Relaxed crystal structures

Ba2Ni2CuN2 (Cmce), relaxed in r2SCAN:
{"group": "Cmce", "cell": {"a": 7.123, "b": 10.331, "c": 7.502}, "sites": [["Ba", "8f", 0, 0.1669, 0.4109], ["Ni", "8e", 0.25, 0.4214, 0.25], ["Cu", "4a", 0, 0, 0], ["N", "8f", 0, 0.0746, 0.7679]]}

KCuNi2O6 (Cmcm), relaxed in r2SCAN:
{"group": "Cmcm", "cell": {"a": 8.45, "b": 4.886, "c": 12.755}, "sites": [["K", "4c", 0, 0.679, 0.25], ["Cu", "4a", 0, 0, 0], ["Ni", "8e", 0.333, 0, 0], ["O", "8f", 0, 0.3483, 0.0764], ["O", "16h", 0.174, 0.8255, 0.0767]]}

KCu2NiO6 (Cmcm), relaxed in r2SCAN:
{"group": "Cmcm", "cell": {"a": 8.616, "b": 4.898, "c": 12.79}, "sites": [["K", "4c", 0, 0.6616, 0.25], ["Ni", "4a", 0, 0, 0], ["Cu", "8e", 0.3343, 0, 0], ["O", "8f", 0, 0.3197, 0.0784], ["O", "16h", 0.1588, 0.8351, 0.076]]}

K2Cu3Ni6O18 (Cmcm), relaxed in r2SCAN:
{"group": "Cmcm", "cell": {"a": 8.454, "b": 14.601, "c": 12.974}, "sites": [["K", "4c", 0, 0.8893, 0.25], ["K", "4c", 0, 0.5642, 0.25], ["Cu", "4a", 0, 0, 0], ["Cu", "8f", 0, 0.3328, 0.0029], ["Ni", "8e", 0.3336, 0, 0], ["Ni", "16h", 0.3323, 0.3335, -0.0002], ["O", "8f", 0, 0.1094, 0.0717], ["O", "8f", 0, 0.4507, 0.0758], ["O", "8f", 0, 0.7828, 0.0738], ["O", "16h", 0.1763, 0.2746, 0.0749], ["O", "16h", 0.1721, 0.6089, 0.0741], ["O", "16h", 0.1736, 0.9433, 0.0757]]}

K2Cu2Ni3AlO12 (C2/m), relaxed in r2SCAN:
{"group": "C2/m", "cell": {"a": 4.861, "b": 8.454, "c": 12.817, "beta": 89.88}, "sites": [["K", "4i", 0.6562, 0, 0.2511], ["Ni", "2a", 0, 0, 0], ["Cu", "4g", 0, 0.3343, 0], ["Al", "2c", 0, 0, 0.5], ["Ni", "4h", 0, 0.3329, 0.5], ["O", "4i", 0.3184, 0, 0.0794], ["O", "8j", 0.8344, 0.1593, 0.0771], ["O", "4i", 0.3384, 0, 0.4256], ["O", "8j", 0.8317, 0.1684, 0.4253]]}
